Relaxed structures: RbSc2F7

In RbSc2F7, every F atom was replaced by Cl or Br. Each began in the structure of RbSc2F7, and the atoms and the lattice relaxed within its symmetry.

RbSc2F7 (Cmmm), relaxed in LDA (Quantum ESPRESSO):
{"group": "Cmmm", "cell": {"a": 6.412, "b": 10.508, "c": 4.003}, "sites": [["F", "2c", 0, 0.5, 0.5], ["F", "4i", 0, 0.298, 0], ["F", "8q", 0.1894, 0.1455, 0.5], ["Rb", "2a", 0, 0, 0], ["Sc", "4j", 0, 0.3072, 0.5]]}

RbSc2F7 (Cmmm), relaxed in r2SCAN+D3(BJ)-ATM (our DFT code):
{"group": "Cmmm", "cell": {"a": 6.508, "b": 10.738, "c": 4.065}, "sites": [["F", "2c", 0, 0.5, 0.5], ["F", "4i", 0, 0.3001, 0], ["F", "8q", 0.1897, 0.1468, 0.5], ["Rb", "2a", 0, 0, 0], ["Sc", "4j", 0, 0.308, 0.5]]}

RbSc2F7 (Cmmm), relaxed in MS0 (VASP):
{"group": "Cmmm", "cell": {"a": 6.564, "b": 10.841, "c": 4.094}, "sites": [["F", "2c", 0, 0.5, 0.5], ["F", "4i", 0, 0.3018, 0], ["F", "8q", 0.1893, 0.1476, 0.5], ["Rb", "2a", 0, 0, 0], ["Sc", "4j", 0, 0.3084, 0.5]]}

RbSc2Cl7 (Cmmm), relaxed in PBEsol (our DFT code):
{"group": "Cmmm", "cell": {"a": 7.983, "b": 12.986, "c": 4.951}, "sites": [["Cl", "2c", 0, 0.5, 0.5], ["Cl", "4i", 0, 0.2986, 0], ["Cl", "8q", 0.1884, 0.1416, 0.5], ["Rb", "2a", 0, 0, 0], ["Sc", "4j", 0, 0.3032, 0.5]]}

RbSc2Cl7 (Cmmm), relaxed in r2SCAN+D3(BJ)-ATM (our DFT code):
{"group": "Cmmm", "cell": {"a": 8.05, "b": 13.047, "c": 4.971}, "sites": [["Cl", "2c", 0, 0.5, 0.5], ["Cl", "4i", 0, 0.2983, 0], ["Cl", "8q", 0.1887, 0.1412, 0.5], ["Rb", "2a", 0, 0, 0], ["Sc", "4j", 0, 0.303, 0.5]]}

RbSc2Br7 (Cmmm), relaxed in PBEsol (our DFT code):
{"group": "Cmmm", "cell": {"a": 8.501, "b": 13.797, "c": 5.24}, "sites": [["Br", "2c", 0, 0.5, 0.5], ["Br", "4i", 0, 0.2989, 0], ["Br", "8q", 0.1882, 0.1408, 0.5], ["Rb", "2a", 0, 0, 0], ["Sc", "4j", 0, 0.3021, 0.5]]}

RbSc2Br7 (Cmmm), relaxed in LDA (Quantum ESPRESSO):
{"group": "Cmmm", "cell": {"a": 8.402, "b": 13.518, "c": 5.161}, "sites": [["Br", "2c", 0, 0.5, 0.5], ["Br", "4i", 0, 0.2972, 0], ["Br", "8q", 0.188, 0.1393, 0.5], ["Rb", "2a", 0, 0, 0], ["Sc", "4j", 0, 0.3019, 0.5]]}

RbSc2Br7 (Cmmm), relaxed in r2SCAN+D3(BJ)-ATM (our DFT code):
{"group": "Cmmm", "cell": {"a": 8.588, "b": 13.873, "c": 5.263}, "sites": [["Br", "2c", 0, 0.5, 0.5], ["Br", "4i", 0, 0.2989, 0], ["Br", "8q", 0.1884, 0.1404, 0.5], ["Rb", "2a", 0, 0, 0], ["Sc", "4j", 0, 0.3018, 0.5]]}

RbSc2Br7 (Cmmm), relaxed in MS0 (VASP):
{"group": "Cmmm", "cell": {"a": 8.633, "b": 14.065, "c": 5.316}, "sites": [["Br", "2c", 0, 0.5, 0.5], ["Br", "4i", 0, 0.2999, 0], ["Br", "8q", 0.1883, 0.1417, 0.5], ["Rb", "2a", 0, 0, 0], ["Sc", "4j", 0, 0.3024, 0.5]]}
